Relaxed structures from a DFT study of Y on Ga's site in GaAl7N8 (Cm)

They can include metastable forms and reference structures, such as a clean host or a free molecule. Learned potentials proposed many of the starting structures, and made any amorphous part.

A periodic cell (Al28Ga3N32Y), relaxed in r2SCAN:
64
Lattice="-5.0094 -6.2314 -5.3961 5.0094 -6.2314 5.3961 -5.0098 -6.2314 5.3975" pbc="T T T"
Al -4.995 -7.846 -2.65
Al -7.517 -9.355 -1.803
N -4.364 -9.391 -1.807
Al -2.474 -9.365 -1.791
N -4.416 -6.236 -1.822
Al -2.51 -6.235 -1.803
Al -2.474 -3.104 -1.79
N -6.983 -12.466 0.006
Al -5.02 -12.467 0.011
Ga -5.014 -9.361 -0.008
N -1.889 -9.363 0.009
N -6.95 -9.331 -0.01
Al -4.987 -6.235 -0.015
N -1.955 -6.236 -0.003
N -1.89 -3.108 0.01
Al -7.471 -10.858 0.943
N -4.445 -10.933 0.945
Al -2.558 -10.891 0.92
N -4.382 -7.78 0.867
Al -2.495 -7.802 0.894
N 0.629 -7.779 0.922
Al -2.495 -4.67 0.893
N 0.63 -4.689 0.921
N 0.696 -10.678 1.04
N 0.696 -1.792 1.04
Al -4.992 -7.805 2.629
N -6.888 -14.026 2.736
Al -5.003 -14.023 2.727
N -1.894 -14.032 2.701
N -6.888 -10.906 2.735
Al -5.003 -10.91 2.727
N -1.893 -10.901 2.701
Al 0.015 -10.856 2.748
N -1.875 -7.817 2.682
Al 0.012 -7.795 2.693
N -1.876 -4.651 2.681
Al 0.01 -4.674 2.691
N -4.294 -6.235 3.313
Al -2.441 -6.234 3.531
N -4.414 -15.596 3.601
N -4.368 -12.466 3.563
Al -2.472 -12.466 3.595
N -4.413 -9.337 3.602
Al -2.507 -9.346 3.591
N 0.646 -9.311 3.59
N 0.547 -6.234 3.591
Al 2.444 -6.236 3.575
Al -4.988 -15.524 5.418
Ga -5.014 -12.466 5.389
N -1.88 -12.466 5.392
Al -4.989 -9.407 5.418
N -1.94 -9.37 5.385
Ga -0.005 -9.341 5.388
Y -4.95 -6.238 5.388
N 2.857 -6.233 5.396
Al -2.493 -14.008 6.294
Al -2.493 -10.923 6.294
N 0.627 -10.921 6.264
Al -2.461 -7.843 6.339
N 0.566 -7.77 6.341
Al 2.454 -7.808 6.315
Al 0.017 -10.897 8.026
N -1.889 -14.012 8.092
N -1.89 -10.921 8.093

A periodic cell (Al28Ga3N32Y, charge +2), relaxed in r2SCAN:
64
Lattice="-5.0094 -6.2314 -5.3961 5.0094 -6.2314 5.3961 -5.0098 -6.2314 5.3975" pbc="T T T"
Al -5.014 -7.843 -2.655
N -4.442 -6.227 -1.855
Al -7.527 -9.376 -1.78
N -4.392 -9.392 -1.846
Al -2.529 -9.321 -1.84
Al -2.519 -6.215 -1.808
Al -2.488 -3.114 -1.806
Ga -4.957 -9.269 -0.068
Al -0.249 -9.314 -0.079
N -6.952 -9.363 0.009
N -2.126 -9.215 -0.044
Ga -0.037 -6.295 0.016
N -1.976 -6.184 -0.005
Al 0.01 -3.187 0.036
N -1.888 -3.046 0.004
N -1.76 -12.182 0.171
N -0.51 -10.983 0.861
Al -6.708 -10.902 0.941
N -4.586 -10.943 0.944
N 0.585 -7.931 0.887
N -4.436 -7.742 0.881
Al -2.566 -7.704 0.899
N 0.63 -4.732 0.902
Al -2.493 -4.621 0.885
Al -2.59 -10.716 1.02
N 0.734 -1.852 1.069
Al -5.027 -7.793 2.636
N -6.851 -14.003 2.733
Al -4.966 -14.038 2.712
N -1.85 -7.822 2.663
Al 0.039 -7.842 2.666
Al 0.047 -4.69 2.676
N -1.839 -4.635 2.666
N -1.896 -14.028 2.764
N -6.843 -10.903 2.755
Al -4.913 -10.914 2.848
Al -0.258 -10.944 2.776
N -2.142 -10.882 2.854
N -4.263 -6.23 3.243
Al -2.38 -6.226 3.411
N 0.619 -9.419 3.475
N -4.429 -15.625 3.615
N -4.402 -12.52 3.603
N -4.432 -9.282 3.637
N 0.664 -6.263 3.599
Al 2.587 -6.16 3.573
Al -2.544 -12.501 3.676
Al -2.546 -9.28 3.663
Ga 0.056 -9.351 5.34
N -1.901 -12.502 5.432
Al -0.005 -12.444 5.378
N -1.881 -9.38 5.403
Y -4.359 -6.254 5.371
N -1.936 -6.28 5.374
Al 0.067 -6.311 5.351
N 0.638 -10.905 6.245
Al -2.526 -14.051 6.313
Al -2.49 -10.941 6.284
N 0.696 -7.754 6.304
Al -2.394 -7.935 6.391
Al 2.605 -7.755 6.382
Al 0.021 -10.887 8
N -1.909 -13.995 8.126
N -1.876 -10.867 8.077

A periodic cell (Al28Ga3N32Y, charge -2, atomic moments summing to 1 μB), relaxed in r2SCAN:
64
Lattice="-5.0094 -6.2314 -5.3961 5.0094 -6.2314 5.3961 -5.0098 -6.2314 5.3975" pbc="T T T"
Al -4.969 -7.807 -2.642
N -4.374 -9.364 -1.785
Al -7.488 -9.323 -1.818
Al -2.487 -9.348 -1.783
N -4.409 -6.221 -1.75
Al -2.508 -6.22 -1.773
N -6.932 -12.452 0.009
N -2.202 -12.452 -0.003
N -6.941 -9.328 -0.02
Ga -5.01 -9.334 0.021
N -1.951 -9.315 0.025
N -1.977 -6.22 0.026
Ga -0.018 -6.221 -0.006
N -1.951 -3.127 0.026
N -4.443 -10.925 0.939
Al -2.546 -10.881 0.901
N -4.425 -7.769 0.942
Al -2.533 -7.778 0.933
N 0.593 -7.817 0.864
Al -2.533 -4.663 0.933
N 0.593 -4.625 0.864
Al -7.453 -10.854 0.955
N 0.752 -10.68 1.098
N 0.752 -1.762 1.098
Al -4.984 -13.99 2.72
N -1.862 -14 2.686
Al -4.984 -10.914 2.719
N -1.862 -10.904 2.686
N -1.842 -7.816 2.688
Al 0.033 -7.81 2.655
N -1.842 -4.625 2.688
Al 0.032 -4.632 2.655
N -6.867 -14.001 2.756
N -6.867 -10.901 2.756
Al 0.04 -10.866 2.754
Al -5.027 -7.801 2.778
N -4.191 -6.221 3.274
Al -2.387 -6.221 3.532
N 0.537 -6.221 3.543
N -4.345 -15.5 3.56
N -4.356 -12.452 3.562
Al -2.464 -12.452 3.586
N -4.345 -9.404 3.56
Al -2.478 -9.349 3.578
N 0.635 -9.31 3.611
Al 2.522 -9.324 3.614
Al 2.443 -6.22 3.571
Y -4.948 -6.22 5.311
Al -5.027 -15.654 5.351
N -1.908 -12.452 5.389
Al -5.027 -9.251 5.351
N -1.932 -9.345 5.376
Ga -0.001 -9.341 5.418
Al 0.038 -6.221 5.38
Al -0.001 -12.453 5.457
Al -2.532 -14.017 6.267
Al -2.533 -10.887 6.267
N 0.584 -10.905 6.339
Al 2.463 -7.792 6.297
N 0.565 -7.75 6.335
Al -2.443 -7.818 6.351
N -1.957 -14.011 8.057
N -1.956 -10.893 8.056
Al -0.017 -10.873 8.174

A periodic cell (Al28Ga3N32Y, charge -1, atomic moments summing to 0.5 μB), relaxed in r2SCAN:
64
Lattice="-5.0094 -6.2314 -5.3961 5.0094 -6.2314 5.3961 -5.0098 -6.2314 5.3975" pbc="T T T"
Al -4.983 -7.838 -2.642
Al -7.514 -9.357 -1.817
N -4.366 -9.382 -1.786
Al -2.479 -9.362 -1.788
N -4.415 -6.236 -1.792
Al -2.512 -6.238 -1.796
Al -2.486 -3.107 -1.799
N -2.164 -12.452 -0.007
N -1.901 -9.356 0.012
N -6.956 -9.334 -0.025
Ga -5.019 -9.349 0.019
Al 0.013 -9.304 0.018
Al -5 -6.244 0.018
N -1.969 -6.243 0.004
Ga -0.013 -6.204 -0.015
N -1.944 -3.136 0.007
Al -7.48 -10.862 0.934
N -4.445 -10.94 0.93
Al -2.554 -10.897 0.912
N -4.412 -7.78 0.931
Al -2.521 -7.803 0.914
N 0.613 -7.771 0.89
Al -2.51 -4.679 0.899
N 0.607 -4.631 0.879
N 0.696 -10.68 1.03
N 0.748 -1.778 1.09
N -6.871 -14.025 2.746
Al -4.995 -14.028 2.723
N -1.887 -14.031 2.687
N -6.889 -10.916 2.729
Al -4.997 -10.935 2.707
N -1.87 -10.92 2.685
Al 0.027 -10.871 2.729
N -1.862 -7.821 2.684
Al 0.02 -7.796 2.668
N -1.859 -4.643 2.674
Al 0.02 -4.647 2.662
Al -5.027 -7.808 2.773
N -4.247 -6.187 3.299
N -4.353 -9.422 3.549
Al -2.419 -6.226 3.524
N -4.412 -15.592 3.596
N -4.364 -12.481 3.555
Al -2.469 -12.467 3.585
Al -2.486 -9.367 3.577
N 0.634 -9.316 3.575
N 0.542 -6.225 3.559
Al 2.444 -6.247 3.571
Al -5.022 -9.279 5.339
N -1.896 -12.459 5.386
N -1.928 -9.363 5.377
Ga 0.002 -9.343 5.377
Y -4.941 -6.286 5.355
N -1.95 -6.235 5.396
Al 0.012 -6.233 5.385
Al -2.511 -14.011 6.273
Al -2.516 -10.904 6.279
N 0.611 -10.918 6.265
Al -2.439 -7.839 6.346
N 0.565 -7.769 6.334
Al 2.46 -7.807 6.287
Al 0.016 -10.892 8.026
N -1.946 -14.022 8.056
N -1.898 -10.918 8.085

A periodic cell (Al28Ga3N32Y, charge +1, atomic moments summing to 0.8 μB), relaxed in r2SCAN:
64
Lattice="-5.0094 -6.2314 -5.3961 5.0094 -6.2314 5.3961 -5.0098 -6.2314 5.3975" pbc="T T T"
Al -5.007 -7.84 -2.664
Al -7.518 -9.357 -1.814
N -4.37 -9.382 -1.822
Al -2.48 -9.368 -1.798
N -4.418 -6.234 -1.828
Al -2.508 -6.244 -1.799
Al -2.469 -3.105 -1.785
N -6.997 -12.465 0.006
Y -9.904 -12.398 0.011
Ga -5.007 -9.362 -0.018
N -1.898 -9.368 0.008
N -6.954 -9.329 -0.015
Al -4.992 -6.242 -0.013
N -1.959 -6.242 0
Ga -0.013 -6.227 -0.013
Al 0.009 -3.169 0.011
N -1.895 -3.115 0.011
N -4.452 -10.939 0.939
Al -2.56 -10.903 0.912
N -4.39 -7.786 0.87
Al -2.501 -7.805 0.897
N 0.634 -7.782 0.925
Al -2.497 -4.674 0.896
N 0.625 -4.684 0.918
Al -7.409 -10.855 0.952
N 0.677 -1.759 1.005
N 0.726 -10.601 1.082
Al -5.001 -7.82 2.636
N -6.892 -14.03 2.729
Al -5.006 -14.031 2.718
N -1.898 -14.034 2.697
N -6.887 -10.911 2.743
Al -4.996 -10.919 2.729
N -1.899 -10.906 2.693
N -1.876 -7.824 2.682
Al 0.01 -7.791 2.697
N -1.882 -4.66 2.684
Al 0.007 -4.675 2.689
Al -0.003 -10.853 2.791
N -4.305 -6.254 3.339
Al -2.432 -6.242 3.525
N -4.417 -15.609 3.602
N -4.372 -12.478 3.562
Al -2.476 -12.475 3.594
Al -2.511 -9.351 3.592
N -4.416 -9.346 3.599
N 0.648 -9.302 3.597
N 0.549 -6.233 3.591
Al 2.451 -6.239 3.582
Al -5.015 -15.49 5.389
N -1.885 -12.468 5.389
N -1.943 -9.372 5.385
Ga -0.008 -9.346 5.398
Al -0.004 -6.244 5.402
N 2.917 -6.236 5.394
Al -2.483 -14.006 6.298
Al -2.494 -10.928 6.295
N 0.625 -10.933 6.272
Al -2.465 -7.851 6.338
N 0.576 -7.771 6.337
Al 2.47 -7.806 6.306
Al 0.003 -10.904 8.025
N -1.893 -14.016 8.094
N -1.894 -10.926 8.094

A periodic cell (Al56Ga7N64Y), relaxed in r2SCAN:
128
Lattice="-10.0192 -6.2314 0.0014 10.0192 -6.2314 -0.0014 -0.0004 -6.2314 10.7936" pbc="T T T"
N -1.91 -9.346 0.007
Al 0.006 -9.288 0.024
N -6.991 -6.232 0.002
Al -5.045 -6.231 0.002
Al 5.028 -6.231 0.002
Al 0.006 -3.174 0.024
N -1.91 -3.118 0.007
Al -2.557 -10.888 0.918
Al 2.535 -10.854 0.94
Al -7.484 -7.841 0.941
N -4.418 -7.75 0.922
Al -2.518 -7.788 0.908
N 0.614 -7.779 0.928
Al 2.509 -7.776 0.905
N 5.586 -7.775 0.938
Al 7.463 -7.806 0.916
N -4.418 -4.712 0.922
Al -2.519 -4.675 0.908
N 0.614 -4.683 0.928
Al 2.508 -4.688 0.905
N 5.586 -4.688 0.937
N 0.683 -10.686 1.036
N 0.683 -1.776 1.035
N -1.901 -10.902 2.701
Al 0.004 -10.862 2.747
N 3.13 -10.906 2.724
N -6.889 -7.789 2.725
Al -5 -7.787 2.713
N -1.905 -7.795 2.699
Al 0.001 -7.786 2.704
N 3.097 -7.787 2.707
Al 4.992 -7.79 2.711
N 8.118 -7.793 2.7
Al -5 -4.676 2.713
N -1.905 -4.669 2.699
Al 0.001 -4.677 2.704
N 3.097 -4.677 2.707
Al 4.993 -4.672 2.711
Al 0.004 -1.601 2.746
Al -2.494 -12.463 3.597
N 0.59 -12.463 3.595
Al 2.5 -12.463 3.596
Al -7.506 -9.349 3.609
N -4.418 -9.348 3.601
Al -2.518 -9.348 3.596
N 0.62 -9.324 3.596
Al 2.514 -9.346 3.608
N 5.601 -9.346 3.6
Al 7.501 -9.346 3.595
N -4.375 -6.231 3.567
Al -2.482 -6.232 3.603
N 0.583 -6.231 3.598
Al 2.483 -6.232 3.597
N 5.627 -6.231 3.559
N 0.62 -3.139 3.596
N -1.905 -12.463 5.398
Al 0 -12.463 5.401
N 3.046 -12.463 5.398
Ga 5 -12.462 5.397
Ga -0.017 -9.352 5.401
N 3.11 -9.353 5.402
N -6.91 -9.341 5.403
Al -5.007 -9.347 5.399
N -1.968 -9.349 5.398
Al 5.012 -9.346 5.398
N 8.051 -9.346 5.396
Ga 10.002 -9.342 5.399
N -1.904 -6.231 5.405
Al 0.005 -6.231 5.392
N 3.048 -6.232 5.397
Ga 5.002 -6.231 5.396
Al -2.506 -14.016 6.302
N 0.604 -13.986 6.323
Al 2.498 -14.023 6.303
Al -7.513 -10.895 6.297
N -4.394 -10.874 6.318
Al -2.505 -10.91 6.302
N 0.604 -10.939 6.323
Al 2.498 -10.903 6.303
N 5.617 -10.872 6.319
Al 7.509 -10.908 6.302
N -4.402 -7.821 6.32
Al -2.51 -7.786 6.303
N 0.615 -7.775 6.281
Al 2.506 -7.8 6.296
N 5.625 -7.82 6.316
N 0.615 -4.688 6.28
Al 0.006 -7.8 8.035
Al 0.006 -4.663 8.035
N -1.904 -14.014 8.099
Al -0.003 -14.017 8.101
N 3.097 -14.028 8.094
Al 4.993 -14.027 8.091
N -6.887 -10.882 8.085
Al -4.998 -10.893 8.094
N -1.904 -10.912 8.099
Al -0.003 -10.909 8.101
N 3.097 -10.899 8.094
Al 4.992 -10.899 8.091
N 8.121 -10.914 8.096
N -1.899 -7.781 8.097
N 3.133 -7.813 8.083
Al 5.022 -7.801 8.092
N 0.704 -6.232 8.731
Al -7.462 -12.463 8.927
Al -2.483 -15.582 8.993
N 0.582 -15.587 8.998
Al 2.492 -15.58 8.988
N -4.438 -12.463 8.999
Al -2.527 -12.463 8.993
N 0.621 -12.463 8.958
Al 2.521 -12.463 8.994
N 5.559 -12.463 8.971
Al 7.447 -12.463 8.97
N 5.643 -9.354 8.954
N -4.377 -9.341 8.955
Al -2.483 -9.344 8.993
N 0.581 -9.339 8.999
Al 2.492 -9.347 8.988
N 3.062 -15.563 10.78
Y -9.965 -12.465 10.786
N -1.973 -12.463 10.79
Ga -0.019 -12.463 10.788
N 3.116 -12.463 10.791
N 7.878 -12.463 10.788
N 3.063 -9.364 10.78
Ga -5.018 -9.346 10.784
Ga 5.001 -9.348 10.783

A periodic cell (Al28Ga3N32Y), relaxed in HSE06:
64
Lattice="-5.0094 -6.2314 -5.3961 5.0094 -6.2314 5.3961 -5.0098 -6.2314 5.3975" pbc="T T T"
Al -4.993 -7.845 -2.654
Al -7.517 -9.354 -1.804
N -4.366 -9.389 -1.806
Al -2.473 -9.364 -1.791
N -4.415 -6.235 -1.822
Al -2.509 -6.235 -1.802
Al -2.473 -3.105 -1.79
N -6.983 -12.466 0.006
Al -5.015 -12.467 0.011
Ga -5.016 -9.361 -0.008
N -1.891 -9.364 0.01
N -6.95 -9.331 -0.01
Al 0.02 -9.3 0.022
Al -4.989 -6.235 -0.015
N -1.956 -6.235 -0.001
Al 0.02 -3.169 0.022
N -1.891 -3.106 0.01
Al -7.47 -10.858 0.943
N -4.443 -10.931 0.944
Al -2.555 -10.896 0.918
N -4.385 -7.781 0.869
Al -2.497 -7.802 0.895
N 0.627 -7.782 0.917
Al -2.496 -4.669 0.895
N 0.627 -4.687 0.917
N 0.692 -10.695 1.031
N 0.693 -1.774 1.031
Al -4.992 -7.801 2.634
N -6.889 -14.026 2.735
Al -5.003 -14.024 2.727
N -1.894 -14.031 2.7
N -6.889 -10.907 2.735
Al -5.003 -10.909 2.727
N -1.894 -10.901 2.7
Al 0.017 -10.856 2.743
N -1.876 -7.818 2.682
Al 0.011 -7.795 2.689
N -1.877 -4.652 2.682
Al 0.011 -4.674 2.689
N -4.3 -6.235 3.334
Al -2.441 -6.235 3.531
N -4.414 -15.597 3.603
N -4.369 -12.466 3.564
Al -2.47 -12.466 3.595
N -4.413 -9.336 3.603
Al -2.508 -9.347 3.592
N 0.644 -9.312 3.59
N 0.547 -6.234 3.589
Al 2.445 -6.235 3.579
Ga -5.016 -12.466 5.389
N -1.882 -12.466 5.393
N -1.94 -9.37 5.386
Ga -0.006 -9.34 5.388
Y -4.941 -6.238 5.388
N 2.882 -6.234 5.395
Al -2.494 -14.009 6.294
Al -2.494 -10.923 6.294
N 0.624 -10.92 6.265
Al -2.46 -7.843 6.339
N 0.567 -7.771 6.341
Al 2.456 -7.804 6.313
Al 0.017 -10.901 8.029
N -1.892 -14.012 8.093
N -1.892 -10.921 8.093

A periodic cell (Al28Ga3N32Y, charge +2), relaxed in HSE06:
64
Lattice="-5.0094 -6.2314 -5.3961 5.0094 -6.2314 5.3961 -5.0098 -6.2314 5.3975" pbc="T T T"
Al -5.01 -7.84 -2.66
N -4.445 -6.226 -1.854
Al -7.527 -9.375 -1.776
N -4.394 -9.389 -1.845
Al -2.53 -9.321 -1.841
Al -2.52 -6.214 -1.805
Al -2.489 -3.113 -1.805
Ga -4.962 -9.266 -0.071
Al -0.25 -9.325 -0.077
N -6.948 -9.365 0.011
N -2.125 -9.214 -0.042
Ga -0.035 -6.299 0.017
N -1.972 -6.182 -0.003
Al 0.013 -3.186 0.041
N -1.887 -3.043 0.006
N -1.73 -12.165 0.182
N -0.528 -11.017 0.843
Al -6.714 -10.906 0.944
N -4.602 -10.939 0.942
N 0.581 -7.935 0.883
N -4.438 -7.744 0.88
Al -2.567 -7.7 0.9
N 0.629 -4.737 0.898
Al -2.493 -4.62 0.885
Al -2.595 -10.716 1.019
N 0.738 -1.844 1.065
Al -5.026 -7.789 2.636
N -6.847 -14.001 2.738
Al -4.962 -14.037 2.711
N -1.847 -7.822 2.663
Al 0.042 -7.846 2.664
Al 0.05 -4.687 2.674
N -1.835 -4.631 2.666
N -1.896 -14.028 2.762
N -6.844 -10.903 2.759
Al -4.914 -10.912 2.85
Al -0.257 -10.949 2.765
N -2.141 -10.881 2.854
N -4.26 -6.229 3.252
Al -2.376 -6.224 3.406
N 0.617 -9.424 3.474
N -4.429 -15.626 3.617
N -4.403 -12.519 3.606
N -4.433 -9.279 3.639
N 0.664 -6.262 3.599
Al 2.585 -6.158 3.572
Al -2.543 -12.501 3.676
Al -2.544 -9.279 3.665
Ga 0.06 -9.348 5.337
N -1.9 -12.502 5.433
Al -0.002 -12.442 5.381
N -1.873 -9.379 5.404
Y -4.37 -6.262 5.37
N -1.949 -6.281 5.373
Al 0.062 -6.312 5.35
N 0.636 -10.899 6.244
Al -2.527 -14.053 6.312
Al -2.49 -10.938 6.283
N 0.697 -7.753 6.3
Al -2.391 -7.937 6.396
Al 2.603 -7.752 6.383
Al 0.024 -10.89 8.001
N -1.91 -13.993 8.127
N -1.876 -10.869 8.077

A periodic cell (Al28Ga3N32Y, charge -2, net moment 2 μB), relaxed in HSE06:
64
Lattice="-5.0094 -6.2314 -5.3961 5.0094 -6.2314 5.3961 -5.0098 -6.2314 5.3975" pbc="T T T"
Al -4.967 -7.808 -2.642
N -4.374 -9.364 -1.783
Al -2.485 -9.35 -1.782
Al -7.487 -9.325 -1.818
N -4.408 -6.221 -1.752
Al -2.507 -6.221 -1.774
Al -2.485 -3.091 -1.782
N -6.934 -12.452 0.009
N -2.195 -12.452 -0.001
N -6.939 -9.327 -0.019
Ga -5.009 -9.33 0.022
N -1.952 -9.312 0.027
N -1.974 -6.221 0.025
Ga -0.018 -6.221 -0.008
N -1.953 -3.129 0.026
N -4.443 -10.922 0.938
Al -2.545 -10.879 0.901
N -4.426 -7.767 0.941
Al -2.534 -7.776 0.932
N 0.59 -7.815 0.864
Al -2.534 -4.665 0.932
N 0.59 -4.627 0.864
Al -7.451 -10.855 0.954
N 0.751 -10.688 1.095
N 0.75 -1.754 1.094
Al -4.983 -13.992 2.72
N -1.862 -14.001 2.686
Al -4.983 -10.913 2.72
N -1.862 -10.904 2.686
N -1.842 -7.815 2.687
Al 0.034 -7.808 2.655
N -1.843 -4.627 2.687
Al 0.034 -4.633 2.655
N -6.868 -14.004 2.756
N -6.868 -10.901 2.756
Al 0.042 -10.865 2.754
Al -5.027 -7.798 2.776
N -4.196 -6.221 3.286
Al -2.388 -6.221 3.535
N 0.542 -6.221 3.547
N -4.346 -15.504 3.561
N -4.358 -12.452 3.563
Al -2.463 -12.452 3.583
N -4.346 -9.4 3.561
Al -2.477 -9.348 3.578
N 0.635 -9.308 3.613
Al 2.447 -6.221 3.572
Y -4.951 -6.22 5.309
Al -5.028 -15.654 5.353
N -1.909 -12.452 5.387
Al -5.028 -9.25 5.353
N -1.93 -9.346 5.377
Ga 0 -9.342 5.418
Al 0.036 -6.221 5.383
Al -0.002 -12.452 5.454
Al -2.535 -14.016 6.266
Al -2.535 -10.888 6.266
N 0.583 -10.906 6.337
N 0.566 -7.751 6.334
Al 2.464 -7.794 6.297
Al -2.442 -7.818 6.35
N -1.957 -14.01 8.054
N -1.958 -10.894 8.054
Al -0.018 -10.875 8.173

A periodic cell (Al28Ga3N32Y, charge -1, net moment 1 μB), relaxed in HSE06:
64
Lattice="-5.0094 -6.2314 -5.3961 5.0094 -6.2314 5.3961 -5.0098 -6.2314 5.3975" pbc="T T T"
Al -4.982 -7.839 -2.641
Al -7.514 -9.357 -1.817
N -4.367 -9.383 -1.784
Al -2.478 -9.363 -1.788
N -4.414 -6.236 -1.794
Al -2.511 -6.238 -1.796
Al -2.484 -3.105 -1.799
N -2.155 -12.449 -0.005
N -1.902 -9.356 0.013
N -6.956 -9.334 -0.025
Ga -5.02 -9.347 0.019
Al 0.013 -9.305 0.018
Al -5.001 -6.245 0.015
N -1.966 -6.243 0.004
N -1.944 -3.137 0.007
Al -7.48 -10.863 0.933
N -4.447 -10.938 0.929
Al -2.556 -10.895 0.914
N -4.412 -7.78 0.929
Al -2.522 -7.801 0.913
N 0.61 -7.771 0.89
Al -2.51 -4.679 0.898
N 0.606 -4.634 0.879
N 0.693 -10.69 1.024
N 0.745 -1.771 1.086
N -6.872 -14.026 2.746
Al -4.994 -14.027 2.723
N -1.888 -14.032 2.686
N -6.89 -10.915 2.729
Al -4.997 -10.932 2.708
N -1.871 -10.918 2.685
Al 0.028 -10.871 2.728
N -1.863 -7.819 2.683
Al 0.02 -7.796 2.67
N -1.859 -4.643 2.673
Al 0.022 -4.649 2.663
Al -5.028 -7.805 2.772
N -4.251 -6.186 3.308
Al -2.419 -6.225 3.525
N -4.412 -15.592 3.597
N -4.365 -12.48 3.556
Al -2.468 -12.467 3.583
N -4.353 -9.418 3.551
Al -2.486 -9.366 3.578
N 0.633 -9.316 3.578
N 0.545 -6.226 3.563
Al 2.448 -6.248 3.572
Al -5.023 -9.28 5.342
N -1.897 -12.46 5.384
Ga -5.023 -12.436 5.382
N -1.926 -9.364 5.378
Ga 0.002 -9.343 5.379
Y -4.94 -6.29 5.353
N -1.953 -6.235 5.397
Al 0.01 -6.233 5.387
Al -2.512 -14.011 6.27
Al -2.516 -10.906 6.279
N 0.61 -10.92 6.264
Al -2.438 -7.838 6.346
N 0.569 -7.77 6.333
Al 2.464 -7.806 6.286
Al 0.016 -10.892 8.026
N -1.948 -14.023 8.053
N -1.9 -10.919 8.085

A periodic cell (Al28Ga3N32Y, charge +1, net moment 1 μB), relaxed in HSE06:
64
Lattice="-5.0094 -6.2314 -5.3961 5.0094 -6.2314 5.3961 -5.0098 -6.2314 5.3975" pbc="T T T"
Al -5.008 -7.852 -2.666
Al -7.516 -9.362 -1.812
N -4.372 -9.389 -1.822
Al -2.484 -9.373 -1.81
N -4.418 -6.244 -1.833
Al -2.507 -6.245 -1.805
Al -2.464 -3.106 -1.791
N -7.005 -12.458 0.012
Ga -4.998 -9.353 -0.018
N -1.904 -9.37 0.001
N -6.939 -9.328 -0.017
Al -4.992 -6.248 -0.01
N -1.958 -6.245 -0.005
Ga -0.014 -6.225 -0.015
Al 0.01 -3.165 0.011
N -1.896 -3.116 0.004
Y -9.898 -12.374 0.053
N -4.455 -10.939 0.936
Al -2.566 -10.907 0.91
Al -7.355 -10.848 0.949
N -4.388 -7.782 0.884
Al -2.504 -7.802 0.9
N 0.632 -7.798 0.921
Al -2.498 -4.674 0.891
N 0.622 -4.686 0.914
N 0.668 -1.744 0.997
N 0.741 -10.55 1.108
N -6.892 -14.033 2.724
Al -5.003 -14.029 2.705
N -1.9 -14.04 2.696
N -6.878 -10.913 2.742
Al -4.987 -10.918 2.732
N -1.904 -10.913 2.694
Al -5 -7.807 2.652
N -1.881 -7.819 2.686
Al 0.006 -7.795 2.695
N -1.885 -4.664 2.681
Al 0.006 -4.682 2.687
Al -0.028 -10.867 2.831
N -4.327 -6.244 3.387
Al -2.454 -6.239 3.53
N -4.418 -15.609 3.594
N -4.374 -12.484 3.563
Al -2.48 -12.485 3.597
N -4.415 -9.347 3.6
Al -2.516 -9.348 3.592
N 0.647 -9.316 3.583
N 0.553 -6.241 3.589
Al 2.46 -6.24 3.58
Al -5.038 -15.462 5.355
N -1.884 -12.472 5.389
N -1.94 -9.371 5.382
Ga -0.006 -9.348 5.402
Al -0.004 -6.243 5.395
N 2.939 -6.232 5.394
Al -2.481 -14.011 6.295
Al -2.498 -10.929 6.288
N 0.621 -10.935 6.268
Al -2.47 -7.851 6.333
N 0.579 -7.77 6.324
Al 2.475 -7.805 6.303
Al 0.003 -10.916 8.027
N -1.894 -14.018 8.091
N -1.897 -10.927 8.084

A periodic cell (Al28Ga3N32Y), relaxed in DD-RSH-CAM:
64
Lattice="-5.0094 -6.2314 -5.3961 5.0094 -6.2314 5.3961 -5.0098 -6.2314 5.3975" pbc="T T T"
Al -4.992 -7.846 -2.655
Al -7.517 -9.355 -1.803
N -4.366 -9.389 -1.808
Al -2.473 -9.365 -1.791
N -4.414 -6.235 -1.822
Al -2.509 -6.235 -1.802
Al -2.473 -3.105 -1.791
N -6.984 -12.466 0.006
Al -5.014 -12.467 0.012
Ga -5.014 -9.36 -0.008
N -1.892 -9.364 0.01
N -6.95 -9.331 -0.01
Al 0.021 -9.299 0.023
Al -4.989 -6.235 -0.014
N -1.956 -6.236 -0.002
Al 0.021 -3.17 0.023
N -1.893 -3.107 0.011
Al -7.472 -10.857 0.943
N -4.442 -10.932 0.945
Al -2.556 -10.897 0.918
N -4.385 -7.779 0.871
Al -2.497 -7.801 0.895
N 0.627 -7.784 0.919
Al -2.497 -4.67 0.894
N 0.627 -4.685 0.919
N 0.692 -10.695 1.03
N 0.692 -1.774 1.03
Al -4.991 -7.8 2.634
N -6.889 -14.026 2.734
Al -5.003 -14.023 2.726
N -1.894 -14.032 2.7
N -6.889 -10.906 2.734
Al -5.003 -10.909 2.725
N -1.893 -10.901 2.7
Al 0.018 -10.856 2.741
N -1.876 -7.817 2.682
Al 0.011 -7.795 2.69
N -1.877 -4.653 2.682
Al 0.01 -4.674 2.689
N -4.3 -6.235 3.335
Al -2.443 -6.235 3.531
N -4.414 -15.597 3.602
N -4.368 -12.466 3.562
Al -2.471 -12.466 3.594
N -4.413 -9.336 3.603
Al -2.507 -9.346 3.592
N 0.644 -9.312 3.588
N 0.548 -6.234 3.59
Al 2.444 -6.235 3.579
Ga -5.013 -12.466 5.389
N -1.884 -12.466 5.393
N -1.941 -9.37 5.386
Ga -0.004 -9.341 5.388
Y -4.941 -6.238 5.388
N 2.881 -6.234 5.396
Al -2.494 -14.01 6.294
Al -2.494 -10.922 6.294
N 0.625 -10.922 6.267
Al -2.462 -7.844 6.339
N 0.568 -7.77 6.341
Al 2.455 -7.803 6.313
Al 0.018 -10.902 8.029
N -1.892 -14.012 8.093
N -1.892 -10.921 8.093
